Relaxed point defects in HfSn3O8 (Cmmm)

Each is one defect in a periodic cell, named by the atoms that it adds and removes. Nearby atoms may have rearranged, and its site needn't be the most stable one. Unless it was free, the lattice is the bulk crystal's, which may come from another functional.

Sn in place of one O atom (Hf8O63Sn25, charge +6), loosely relaxed in r2SCAN:
96
Lattice="6.7752 -6.752 -6.4165 6.7752 6.752 -6.4165 6.7752 -6.752 6.4165" pbc="T T T"
O 13.789 -1.145 -11.507
O 14.826 -3.255 -9.669
O 11.541 -0.069 -9.693
Sn 16.896 -3.355 -9.57
O 12.196 -3.28 -9.612
O 10.159 2.03 -8.182
O 16.869 -4.737 -8.051
Sn 10.232 -0.055 -8.051
O 10.112 -4.695 -8.046
Sn 13.529 -3.341 -8.007
O 10.203 -2.073 -7.992
O 13.527 -1.277 -7.989
O 11.316 -6.656 -6.417
Hf 13.561 -6.659 -6.417
O 15.556 -6.719 -6.417
Hf 16.887 -3.485 -6.417
O 8.067 -3.407 -6.417
Hf 10.147 -3.381 -6.417
O 12.217 -3.4 -6.417
O 14.849 -3.434 -6.417
Hf 6.838 0 -6.417
O 8.929 0.078 -6.417
O 11.465 0.412 -6.417
Hf 10.422 2.836 -6.418
O 8.126 3.207 -6.416
O 13.472 -8.031 -4.854
O 6.788 -1.326 -4.861
Sn 16.843 -6.791 -4.781
O 13.466 -5.421 -4.753
O 10.114 -4.695 -4.787
O 16.869 -4.737 -4.783
Sn 6.777 -3.325 -4.779
Sn 13.529 -3.341 -4.827
O 10.204 -2.073 -4.843
O 13.528 -1.277 -4.845
Sn 10.232 -0.055 -4.782
O 6.811 1.272 -4.789
Sn 6.654 3.247 -4.757
O 6.9 -5.38 -4.688
O 10.16 2.03 -4.652
Sn 10.428 -6.652 -4.617
O 4.81 -0.094 -3.353
Sn 16.896 -3.355 -3.263
O 8.858 -0.08 -3.251
Sn 16.907 -10.083 -3.229
O 12.188 -10.043 -3.239
O 14.871 -10.022 -3.212
O 8.933 -6.841 -3.215
Sn 13.619 -6.806 -3.2
O 15.633 -6.832 -3.166
Sn 6.849 -6.75 -3.179
O 5.414 -3.291 -3.179
O 8.096 -3.27 -3.205
Sn 10.132 -3.33 -3.188
O 12.196 -3.279 -3.221
O 14.827 -3.255 -3.166
Sn 6.844 -0.055 -3.217
O 11.584 -6.846 -3.065
O 11.541 -0.068 -3.141
Sn 3.653 0.1 -1.802
Sn 13.43 -3.501 -1.661
O 6.691 1.331 -1.665
Sn 13.552 -10.077 -1.639
O 13.562 -8.078 -1.557
O 13.587 -5.478 -1.629
O 6.828 -5.394 -1.638
O 10.204 -4.703 -1.639
Sn 6.81 -3.334 -1.617
O 10.151 -2.068 -1.566
O 6.696 -1.279 -1.563
Sn 10.068 -0.039 -1.636
O 10.198 -8.843 -1.545
Sn 10.183 -6.771 -1.539
O 3.218 -1.981 -1.374
O 13.787 -1.148 -1.328
Hf 13.091 -12.898 -0.001
O 12.284 -10.639 -0.001
O 8.85 -6.707 0
O 11.524 -6.73 -0.001
Hf 6.811 -6.647 0
O 5.496 -3.377 0
O 8.089 -3.383 0
Hf 10.124 -3.429 0
O 12.269 -3.356 0
Sn 1.714 -1.616 -0.001
O 11.318 -0.01 0
O 3.217 -1.98 1.373
O 10.2 -8.843 1.543
Sn 10.184 -6.771 1.539
O 6.828 -5.394 1.639
O 10.204 -4.703 1.638
Sn 6.81 -3.334 1.617
O 10.152 -2.069 1.565
Sn 6.848 -6.751 3.18
O 8.933 -6.841 3.213
O 6.901 -5.38 4.688

Sn in place of one O atom (Hf8O63Sn25, charge +3, atomic moments summing to 0.8 μB), loosely relaxed in r2SCAN:
96
Lattice="6.7752 -6.752 -6.4165 6.7752 6.752 -6.4165 6.7752 -6.752 6.4165" pbc="T T T"
O 13.655 -1.373 -11.251
O 14.893 -3.192 -9.628
O 11.372 -0.031 -9.627
O 10.168 -4.707 -8.009
O 16.959 -4.71 -7.997
Sn 13.483 -3.424 -7.963
O 10.188 -2.083 -8.04
O 13.655 -1.372 -8.004
Sn 10.104 -0.042 -7.994
O 10.199 2.03 -8.007
O 8.113 -3.254 -6.464
Hf 13.603 -6.745 -6.397
Hf 10.157 -3.369 -6.43
O 12.216 -3.377 -6.377
O 14.865 -3.391 -6.401
O 11.496 -0.076 -6.44
Hf 13.574 -0.053 -6.386
Hf 6.827 0.007 -6.443
O 8.861 -0.025 -6.385
O 8.089 3.361 -6.438
Hf 10.153 3.384 -6.436
O 6.755 -5.262 -5.095
Sn 10.337 -6.737 -4.912
Sn 6.816 -3.224 -4.904
Sn 6.707 3.328 -4.876
O 13.54 -8.049 -4.8
Sn 16.881 -6.795 -4.845
O 13.53 -5.432 -4.819
O 10.095 -4.726 -4.804
O 16.976 -4.723 -4.832
Sn 13.546 -3.372 -4.797
O 10.138 -2.087 -4.797
O 6.771 -1.25 -4.775
O 13.566 -1.319 -4.779
Sn 10.203 -0.031 -4.81
O 6.838 1.332 -4.824
O 10.184 2.043 -4.842
Sn 8.135 -7.813 -3.211
O 11.481 -6.729 -3.211
Sn 13.569 -6.739 -3.211
O 15.601 -6.743 -3.212
Sn 6.25 -5.731 -3.211
O 5.501 -3.682 -3.211
O 8.046 -3.446 -3.211
Sn 10.153 -3.391 -3.211
O 12.215 -3.403 -3.212
O 14.866 -3.418 -3.212
Sn 16.898 -3.421 -3.211
O 4.736 0.03 -3.212
O 8.872 0.034 -3.212
O 11.507 0.02 -3.211
Sn 6.801 0.075 -3.212
Sn 10.267 3.247 -3.211
Sn 3.392 3.342 -3.211
O 5.476 3.334 -3.211
O 10.087 -8.808 -1.678
Sn 13.573 -10.125 -1.617
O 13.541 -8.049 -1.623
O 13.53 -5.432 -1.604
O 10.097 -4.725 -1.618
Sn 13.546 -3.372 -1.626
O 3.441 -2.085 -1.648
O 10.137 -2.086 -1.626
O 6.772 -1.25 -1.648
O 13.567 -1.319 -1.644
Sn 3.396 -0.013 -1.639
Sn 10.203 -0.031 -1.613
O 6.838 1.332 -1.599
Sn 10.334 -6.737 -1.512
Sn 6.815 -3.224 -1.518
O 6.756 -5.262 -1.327
O 4.764 -0.008 -0.081
Hf 10.155 -10.12 0.014
O 12.222 -9.99 -0.048
O 8.896 -6.809 -0.012
Hf 10.156 -3.369 0.007
O 12.215 -3.375 -0.047
O 8.112 -3.253 0.042
O 5.446 -3.239 0.043
O 2.122 -0.058 0.007
O 11.497 -0.078 0.017
Hf 13.574 -0.053 -0.036
O 8.861 -0.026 -0.036
O 11.538 -6.761 0.072
O 10.217 -8.838 1.642
Sn 10.172 -6.765 1.632
O 6.802 -5.435 1.59
O 10.168 -4.707 1.586
Sn 6.797 -3.374 1.612
O 10.189 -2.083 1.618
O 3.31 -2.054 1.673
O 8.852 -6.761 3.204
Sn 6.793 -6.722 3.205
O 5.493 -3.384 3.206
O 8.111 -3.375 3.205
O 6.801 -5.435 4.82

Sn in place of one O atom (Hf8O63Sn25, charge +1, atomic moments summing to 0.8 μB), loosely relaxed in r2SCAN:
96
Lattice="6.7752 -6.752 -6.4165 6.7752 6.752 -6.4165 6.7752 -6.752 6.4165" pbc="T T T"
O 13.665 -1.384 -11.325
O 14.913 -3.128 -9.627
O 11.327 -0.003 -9.628
O 10.191 -4.701 -8.022
O 16.948 -4.74 -8.01
Sn 13.526 -3.403 -7.971
O 10.195 -2.08 -8.039
Sn 10.082 -0.044 -7.997
O 10.192 2.015 -8.014
O 13.663 -1.383 -7.931
O 8.13 -3.25 -6.472
O 8.112 3.347 -6.451
Hf 13.559 -6.741 -6.386
Hf 10.179 -3.387 -6.427
O 12.236 -3.39 -6.385
O 14.887 -3.405 -6.388
O 11.467 -0.079 -6.435
O 8.834 -0.034 -6.386
Hf 13.557 -0.034 -6.385
O 6.7 -5.235 -5.164
Sn 10.227 -6.768 -4.877
Sn 6.828 -3.232 -4.905
Sn 6.752 3.349 -4.868
O 13.557 -8.051 -4.806
Sn 16.857 -6.797 -4.841
O 13.555 -5.424 -4.824
O 10.118 -4.69 -4.816
O 16.968 -4.737 -4.824
Sn 13.559 -3.369 -4.797
O 10.145 -2.082 -4.8
O 6.751 -1.252 -4.779
O 13.537 -1.323 -4.771
Sn 10.187 -0.037 -4.808
O 6.832 1.339 -4.82
O 10.174 2.012 -4.829
O 14.905 -10.121 -3.211
Sn 8.106 -7.648 -3.211
O 15.566 -6.756 -3.211
O 11.509 -6.713 -3.212
Sn 13.539 -6.737 -3.211
Sn 6.261 -5.766 -3.212
O 5.517 -3.682 -3.211
O 8.06 -3.418 -3.211
Sn 10.168 -3.391 -3.211
O 12.228 -3.408 -3.211
O 14.881 -3.405 -3.211
Sn 16.917 -3.436 -3.211
O 4.739 0.031 -3.212
O 8.851 0.007 -3.211
O 11.493 -0.001 -3.211
Sn 6.798 0.072 -3.211
Sn 10.269 3.264 -3.211
Sn 3.414 3.355 -3.211
O 5.498 3.35 -3.211
O 3.468 -2.099 -1.652
O 13.536 -1.323 -1.652
Sn 13.579 -10.124 -1.622
O 10.212 -8.904 -1.625
O 13.556 -8.051 -1.616
O 13.554 -5.424 -1.598
O 10.119 -4.691 -1.607
Sn 13.559 -3.369 -1.625
O 10.144 -2.083 -1.623
O 6.75 -1.251 -1.643
Sn 3.399 -0.018 -1.64
Sn 10.187 -0.038 -1.615
O 6.832 1.339 -1.602
Sn 10.23 -6.77 -1.547
Sn 6.827 -3.232 -1.518
O 6.699 -5.234 -1.259
O 2.082 -0.045 -0.097
Hf 10.184 -10.133 0.007
O 12.244 -9.981 -0.046
O 11.501 -6.751 0.033
Hf 13.56 -6.741 -0.036
Hf 3.409 -3.38 -0.013
Hf 10.179 -3.388 0.004
O 12.236 -3.389 -0.037
O 8.13 -3.25 0.048
O 5.469 -3.228 0.04
O 11.466 -0.081 0.013
O 4.725 0.002 -0.04
O 8.833 -0.034 -0.036
Hf 13.557 -0.034 -0.038
O 8.858 -6.796 0.088
O 10.243 -8.851 1.646
Sn 10.174 -6.769 1.632
O 6.777 -5.427 1.618
O 10.191 -4.701 1.6
Sn 6.804 -3.372 1.617
O 3.434 -2.152 1.62
O 10.195 -2.081 1.616
O 8.852 -6.769 3.204
Sn 6.784 -6.73 3.205
O 5.506 -3.391 3.205
O 6.777 -5.427 4.793

Sn in place of one O atom (Hf8O63Sn25, charge +5, atomic moments summing to 0.7 μB), loosely relaxed in r2SCAN:
96
Lattice="6.7752 -6.752 -6.4165 6.7752 6.752 -6.4165 6.7752 -6.752 6.4165" pbc="T T T"
O 13.699 -1.206 -11.46
O 14.834 -3.255 -9.657
O 11.524 -0.065 -9.682
O 12.203 -3.294 -9.613
O 10.152 2.027 -8.163
O 16.874 -4.726 -8.06
O 10.123 -4.7 -8.043
Sn 13.537 -3.352 -8.009
O 10.203 -2.074 -7.99
O 13.523 -1.288 -7.985
Sn 10.221 -0.052 -8.042
O 11.379 -6.669 -6.417
Hf 13.562 -6.68 -6.417
O 15.566 -6.721 -6.417
O 18.091 -6.742 -6.417
Hf 16.895 -3.481 -6.417
O 8.072 -3.402 -6.417
Hf 10.155 -3.387 -6.417
O 12.224 -3.412 -6.417
O 14.858 -3.428 -6.417
Hf 6.822 0.029 -6.417
O 8.913 0.073 -6.417
O 11.469 0.358 -6.417
Hf 10.393 2.897 -6.417
O 8.133 3.329 -6.417
O 6.773 -1.315 -4.865
O 13.495 -8.039 -4.843
Sn 16.839 -6.784 -4.776
O 13.496 -5.426 -4.759
O 10.124 -4.7 -4.791
O 16.874 -4.726 -4.774
Sn 13.536 -3.352 -4.825
Sn 6.782 -3.323 -4.782
O 10.203 -2.074 -4.844
O 13.524 -1.288 -4.849
Sn 10.221 -0.052 -4.791
O 6.819 1.308 -4.793
Sn 6.674 3.306 -4.77
O 6.89 -5.391 -4.693
O 10.153 2.028 -4.671
Sn 10.397 -6.674 -4.649
O 4.795 -0.068 -3.328
O 8.85 -0.079 -3.254
Sn 10.13 -10.092 -3.175
O 12.202 -10.056 -3.232
Sn 16.918 -10.088 -3.225
O 14.879 -10.032 -3.207
O 8.918 -6.855 -3.221
Sn 6.83 -6.775 -3.188
Sn 13.608 -6.791 -3.193
O 15.625 -6.831 -3.163
O 5.426 -3.304 -3.185
O 8.104 -3.281 -3.21
Sn 10.143 -3.335 -3.192
O 12.203 -3.293 -3.221
O 14.834 -3.255 -3.178
O 11.525 -0.066 -3.151
Sn 6.832 -0.039 -3.224
O 11.569 -6.82 -3.09
Sn 3.622 0.078 -1.769
O 6.721 1.326 -1.658
Sn 13.557 -10.075 -1.636
O 13.547 -8.068 -1.553
Sn 10.178 -6.769 -1.551
O 6.827 -5.409 -1.646
O 13.594 -5.444 -1.625
O 10.184 -4.703 -1.64
Sn 13.45 -3.446 -1.648
Sn 6.813 -3.345 -1.62
O 10.152 -2.066 -1.568
O 6.719 -1.287 -1.574
Sn 10.064 -0.032 -1.641
O 10.214 -8.839 -1.547
O 3.269 -2.033 -1.416
O 13.699 -1.207 -1.375
Hf 13.106 -12.928 0
O 12.289 -10.627 0
Hf 6.806 -6.654 0
O 8.85 -6.716 -0.001
O 11.513 -6.716 -0.001
O 5.501 -3.398 0
O 8.091 -3.392 0
Hf 10.134 -3.428 -0.001
O 12.255 -3.389 -0.001
Sn 1.741 -1.465 0
O 3.27 -2.033 1.416
O 10.215 -8.839 1.545
Sn 10.178 -6.769 1.551
O 6.827 -5.409 1.646
O 10.184 -4.703 1.639
Sn 6.813 -3.345 1.619
O 10.154 -2.067 1.568
Sn 10.13 -10.092 3.174
O 8.918 -6.855 3.22
Sn 6.83 -6.775 3.188
O 6.89 -5.391 4.692
